Relaxed structures from a DFT study of one Y atom on free-standing graphene with a six-atom hole (one ring) whose 6 rim atoms each carry one H

They can include metastable forms and reference structures, such as a clean host or a free molecule. Learned potentials proposed many of the starting structures, and made any amorphous part.

A slab (C66H6Y, net moment 1 μB), relaxed in r2SCAN+rVV10:
73
Lattice="14.7285 0 0 -7.3642 12.7552 0 0 0 14" pbc="T T F"
H 13.153 0.978 5.745
H 5.794 11.775 5.777
C 11.046 0.711 6.153
C 12.293 1.423 6.234
C 3.684 12.051 6.169
C 9.826 1.428 6.325
C 2.463 11.337 6.344
C 4.933 11.344 6.277
C 8.603 0.714 6.391
H 0.013 1.82 6.443
C 9.84 2.836 6.417
C 12.296 2.85 6.359
C -1.199 3.568 6.426
C 11.085 3.552 6.431
C 2.478 9.929 6.443
C 4.934 9.916 6.418
C 1.24 12.051 6.398
C 6.163 0.711 6.54
C 7.385 1.421 6.48
C 7.39 2.837 6.505
C 0.024 2.898 6.46
C 6.165 3.546 6.547
C 8.618 3.543 6.492
C 1.238 3.555 6.528
C -1.204 4.983 6.49
C 1.251 4.976 6.536
C 8.617 4.961 6.539
C 11.079 4.97 6.507
C -2.43 5.685 6.517
C 0.028 5.682 6.525
C 9.849 5.674 6.545
C 0.031 7.103 6.543
C 2.485 7.091 6.544
C 4.934 7.08 6.545
C 1.254 7.803 6.538
C 3.715 7.795 6.531
C 6.161 7.783 6.543
C 1.255 9.222 6.507
C 3.721 9.214 6.47
C 6.164 9.199 6.504
C 0.027 9.927 6.519
C 0.021 11.343 6.491
C -1.201 12.054 6.545
C 3.71 0.724 6.631
C 4.938 1.423 6.583
C 2.526 1.451 6.629
C 2.491 2.832 6.579
C 4.936 2.838 6.569
C 3.713 3.549 6.571
C 3.711 4.965 6.56
C 6.164 4.956 6.557
C 2.482 5.68 6.553
C 4.934 5.665 6.559
C 7.395 5.662 6.56
C -2.43 7.1 6.558
C 7.392 7.083 6.569
C 9.846 7.086 6.581
C -3.652 7.8 6.586
C -1.199 7.808 6.556
C 8.616 7.789 6.589
C -3.65 9.216 6.614
C -1.197 9.218 6.562
C 8.601 9.21 6.609
C -4.871 9.933 6.647
C -2.427 9.927 6.597
C 7.389 9.869 6.559
H 7.376 10.947 6.566
C -2.425 11.342 6.602
H 1.593 0.915 6.66
C -4.836 11.313 6.689
H -5.768 11.849 6.74
C -3.652 12.041 6.651
Y 12.145 0.029 8.255

A slab (C66H6Y, net moment 1 μB), relaxed in r2SCAN+rVV10:
73
Lattice="14.7285 0 0 -7.3642 12.7552 0 0 0 14" pbc="T T F"
H 5.711 11.876 5.746
H 7.414 10.896 5.761
C 6.122 9.208 6.173
C 4.895 9.916 6.166
C 4.906 11.353 6.25
C 3.666 9.218 6.35
C 7.36 9.937 6.265
C 4.902 7.094 6.428
C 3.673 7.804 6.425
C 6.13 7.795 6.357
C 8.598 9.226 6.411
C 2.453 9.936 6.445
C 3.671 12.07 6.391
C 11.031 0.74 6.477
H 13.153 0.917 6.511
C 9.803 1.444 6.539
C 12.224 1.465 6.528
C 4.905 5.685 6.534
C 7.36 5.694 6.533
C 2.451 7.101 6.53
C 7.359 7.104 6.455
C 9.826 7.11 6.549
C 8.599 7.825 6.475
C 1.232 9.232 6.526
C -4.895 9.935 6.501
C 2.458 11.371 6.462
C 1.225 12.075 6.542
C 6.138 0.733 6.625
C 8.582 0.734 6.558
C 7.356 1.442 6.599
C 12.261 2.844 6.608
C 7.358 2.861 6.599
C 9.813 2.86 6.577
C 6.137 3.568 6.608
C 8.584 3.573 6.586
C 11.036 3.568 6.598
C -1.226 4.987 6.647
C 3.68 4.983 6.608
C 6.135 4.982 6.558
C 8.588 4.983 6.571
C 11.042 4.985 6.605
C -2.454 5.693 6.615
C 0.001 5.691 6.642
C 2.456 5.69 6.606
C 9.82 5.693 6.577
C -2.449 7.102 6.597
C 0.002 7.109 6.601
C -3.675 7.81 6.565
C -1.221 7.814 6.596
C 1.228 7.815 6.551
C -3.67 9.223 6.554
C -1.217 9.231 6.589
C -2.449 9.939 6.589
C 0.002 9.941 6.57
C -4.863 11.33 6.559
C -2.448 11.353 6.615
C 0.001 11.362 6.577
H -5.803 11.859 6.551
C -3.686 12.051 6.633
C -1.223 12.066 6.614
C 3.681 0.743 6.697
C 4.912 1.442 6.662
C 2.466 2.853 6.741
C 4.909 2.857 6.653
C -1.217 3.57 6.676
C 1.218 3.573 6.735
C 3.685 3.567 6.673
C 1.228 4.986 6.666
H 1.574 0.925 6.828
C 2.504 1.465 6.767
H -0.006 1.836 6.808
C -0.003 2.912 6.75
Y 6.058 10.538 8.254

A slab (C66H6Y, net moment 1 μB), relaxed in r2SCAN+rVV10:
73
Lattice="14.7285 0 0 -7.3642 12.7552 0 0 0 14" pbc="T T F"
H 7.43 10.909 5.752
H 5.73 11.89 5.752
C 6.14 9.221 6.16
C 4.914 9.929 6.161
C 6.148 7.807 6.329
C 3.685 9.229 6.33
C 7.378 9.949 6.255
C 4.925 11.365 6.255
C 4.92 7.105 6.389
C 7.377 7.115 6.425
C 3.691 7.815 6.389
C 8.616 9.237 6.392
C 2.471 9.947 6.425
C 3.689 12.081 6.39
C 8.599 0.744 6.535
C 11.049 0.75 6.469
H 13.169 0.927 6.507
C 9.821 1.455 6.521
C 12.241 1.476 6.514
C 3.698 4.993 6.543
C 6.152 4.992 6.509
C 8.606 4.994 6.538
C 2.473 5.7 6.544
C 4.923 5.695 6.482
C 7.378 5.704 6.496
C 9.838 5.704 6.547
C 2.469 7.112 6.482
C 9.843 7.121 6.522
C -3.657 7.821 6.536
C 1.245 7.825 6.51
C 8.617 7.836 6.451
C -3.652 9.234 6.523
C 1.249 9.243 6.496
C -4.877 9.945 6.473
C 0.02 9.951 6.539
C -4.845 11.34 6.52
C 0.019 11.373 6.548
C 2.476 11.381 6.451
H -5.784 11.87 6.514
C 1.243 12.086 6.521
C 6.156 0.743 6.579
C 3.699 0.753 6.628
C 4.93 1.453 6.601
C 7.373 1.452 6.562
C 4.926 2.868 6.588
C 7.375 2.871 6.558
C 9.83 2.871 6.551
C 12.278 2.855 6.577
C -1.199 3.581 6.624
C 3.702 3.577 6.599
C 6.154 3.578 6.556
C 8.601 3.584 6.553
C 11.054 3.579 6.568
C -1.209 4.997 6.599
C 1.245 4.996 6.598
C 11.06 4.995 6.572
C -2.436 5.704 6.578
C 0.018 5.701 6.588
C -2.431 7.113 6.562
C 0.02 7.12 6.556
C -1.203 7.824 6.559
C -1.199 9.242 6.555
C -2.431 9.95 6.554
C -2.43 11.363 6.571
C -3.668 12.062 6.581
C -1.206 12.077 6.574
H 1.59 0.936 6.728
C 2.521 1.475 6.679
H 0.013 1.846 6.723
C 0.015 2.922 6.675
C 2.483 2.863 6.655
C 1.236 3.583 6.654
Y 6.088 10.545 8.248

A slab (C66H6Y, net moment 1 μB), relaxed in r2SCAN+rVV10:
73
Lattice="14.7285 0 0 -7.3642 12.7552 0 0 0 14" pbc="T T F"
Y 8.652 10.502 5.75
H 13.141 0.928 7.278
C 12.21 1.468 7.325
H -0.009 1.838 7.281
C -0.011 2.914 7.326
C 12.249 2.858 7.347
C -1.233 3.576 7.347
C 8.577 0.738 7.428
C 11.034 0.748 7.379
C 7.359 1.446 7.444
C 9.802 1.447 7.404
C 2.455 2.849 7.425
C 7.357 2.866 7.447
C 9.806 2.862 7.415
C 1.202 3.574 7.378
C 3.679 3.571 7.436
C 8.578 3.572 7.448
C 11.03 3.571 7.403
C -1.241 4.989 7.403
C 1.212 4.99 7.403
C 3.673 4.99 7.434
C -0.015 5.694 7.415
C 2.439 5.697 7.427
C -0.016 7.113 7.447
C 2.434 7.106 7.444
C 1.206 7.817 7.447
C 2.433 11.357 7.438
C 1.209 12.07 7.434
C 3.671 12.054 7.429
C 3.684 0.745 7.535
C 6.133 0.738 7.472
H 1.565 0.92 7.487
C 4.912 1.449 7.486
C 2.492 1.469 7.485
C 4.902 2.865 7.454
C 6.131 3.578 7.452
C 6.126 4.988 7.467
C 8.579 4.987 7.493
C 11.035 4.987 7.458
C -2.47 5.693 7.458
C 4.894 5.697 7.46
C 7.354 5.698 7.508
C 9.809 5.69 7.52
C -2.466 7.106 7.52
C 4.889 7.115 7.487
C -1.242 7.819 7.492
C 3.66 7.814 7.473
C -1.246 9.235 7.506
C 1.202 9.235 7.452
C 3.655 9.228 7.487
C -0.017 9.944 7.466
C 2.433 9.943 7.455
C 4.879 9.938 7.539
C 4.847 11.335 7.492
C -0.015 11.367 7.459
H 5.787 11.863 7.497
C -1.24 12.08 7.485
C 7.355 7.11 7.579
C 9.812 7.099 7.614
C -3.688 7.808 7.614
C 6.114 7.83 7.558
C 6.116 9.231 7.619
C -2.469 9.94 7.576
C -2.472 11.376 7.554
C -3.685 12.073 7.614
C 8.582 7.801 7.676
C -3.681 9.224 7.674
C -4.92 11.359 7.747
C -4.911 9.923 7.847
C 7.354 9.943 7.755
C 8.592 9.216 7.851
H 7.302 10.907 8.25
H -5.732 11.887 8.234

A slab (C66H6Y, net moment 1 μB), relaxed in r2SCAN+rVV10:
73
Lattice="14.7285 0 0 -7.3642 12.7552 0 0 0 14" pbc="T T F"
H 13.081 0.831 5.764
H 0.048 1.812 5.75
C -0.004 2.775 6.247
C 12.261 2.795 6.156
C -1.242 3.502 6.152
C 12.27 1.359 6.253
C 11.031 3.494 6.329
C -1.232 4.917 6.327
C 11.035 0.644 6.387
C 9.822 1.342 6.447
C 9.819 2.778 6.425
C 1.235 3.487 6.382
C 1.236 4.888 6.443
C 11.038 4.91 6.388
C -2.462 5.618 6.388
C -0.005 5.608 6.422
C 8.59 0.638 6.516
H 1.564 0.855 6.502
C 2.503 1.383 6.509
C 7.365 1.351 6.543
C 2.471 2.78 6.462
C 4.917 2.775 6.546
C 7.367 2.774 6.536
C 3.695 3.49 6.514
C 6.148 3.482 6.55
C 8.596 3.482 6.496
C 3.69 4.904 6.528
C 8.592 4.899 6.509
C 2.462 5.603 6.514
C 9.816 5.612 6.482
C -2.459 7.028 6.482
C -0.004 7.02 6.494
C 2.457 7.02 6.541
C 9.82 7.025 6.543
C -3.685 7.731 6.543
C -1.229 7.731 6.509
C 1.224 7.73 6.534
C 1.219 9.14 6.549
C 2.448 9.853 6.546
C 4.858 11.249 6.514
C 2.438 11.269 6.515
H 5.785 11.798 6.512
C 1.217 11.98 6.529
C 3.666 11.972 6.465
C 6.141 0.648 6.568
C 3.679 0.663 6.572
C 4.917 1.361 6.564
C 6.144 4.901 6.555
C 4.916 5.612 6.557
C 7.366 5.605 6.554
C 4.911 7.021 6.573
C 7.365 7.024 6.585
C 3.677 7.728 6.567
C 6.138 7.728 6.596
C 8.591 7.729 6.598
C -3.68 9.147 6.598
C -1.227 9.145 6.553
C 3.671 9.146 6.564
C 6.148 9.144 6.622
C -2.456 9.856 6.585
C -0.007 9.852 6.554
C 4.895 9.869 6.575
C -2.451 11.271 6.596
C -0.009 11.272 6.557
C -3.683 11.97 6.622
C -1.226 11.98 6.573
C 8.583 9.142 6.653
C 7.361 9.804 6.673
C -4.899 9.86 6.653
H 7.359 10.88 6.718
C -4.86 11.25 6.675
H -5.791 11.79 6.723
Y 13.43 2.207 8.25

A slab (C66H6Y, net moment 1 μB), relaxed in r2SCAN+rVV10:
73
Lattice="14.7285 0 0 -7.3642 12.7552 0 0 0 14" pbc="T T F"
Y 4.774 12.725 5.753
H 1.595 0.881 7.204
H -5.768 11.811 7.192
C 3.712 0.688 7.286
C 2.527 1.417 7.264
C 2.492 2.796 7.337
C -4.871 9.897 7.331
C -4.835 11.276 7.257
C -3.651 12.005 7.284
C 6.164 0.675 7.421
C 4.939 1.387 7.358
C 4.937 2.802 7.379
C 1.238 3.519 7.403
C 3.714 3.513 7.369
C 6.166 3.511 7.422
C 1.252 4.939 7.416
C 3.712 4.929 7.401
C 6.165 4.921 7.425
C 0.028 5.646 7.442
C 2.483 5.644 7.41
C 4.935 5.629 7.421
C 7.395 5.627 7.435
C 9.85 5.639 7.45
C 7.392 7.047 7.434
C -2.429 7.064 7.43
C 0.031 7.066 7.436
C 2.485 7.055 7.44
C 9.847 7.05 7.415
C -3.651 7.765 7.406
C -1.198 7.772 7.428
C 1.255 7.767 7.449
C 8.617 7.754 7.412
C -3.649 9.18 7.369
C -1.197 9.183 7.421
C 8.602 9.175 7.393
C -2.426 9.891 7.377
C -2.425 11.306 7.356
C -1.2 12.018 7.42
C 7.385 1.386 7.497
H 0.014 1.782 7.492
C 7.39 2.802 7.474
C 0.025 2.86 7.481
C -1.198 3.531 7.537
C 8.619 3.507 7.498
C -1.203 4.946 7.481
C 8.618 4.926 7.456
C 11.079 4.934 7.483
C -2.429 5.649 7.467
C 4.935 7.045 7.453
C 6.162 7.748 7.466
C 3.716 7.759 7.468
C 1.256 9.186 7.489
C 3.722 9.178 7.542
C 6.165 9.163 7.518
C 7.391 9.834 7.463
C 0.027 9.892 7.468
H 7.379 10.912 7.47
C 0.021 11.308 7.493
C 8.603 0.678 7.601
C 9.84 2.8 7.576
C 12.297 2.814 7.623
C 11.085 3.516 7.559
C 2.478 9.893 7.564
C 4.934 9.88 7.605
C 1.24 12.015 7.597
C 9.826 1.393 7.672
C 2.462 11.301 7.664
C 4.932 11.308 7.748
C 12.294 1.387 7.759
C 3.682 12.016 7.846
C 11.046 0.676 7.85
H 13.156 0.947 8.247
H 5.792 11.741 8.247
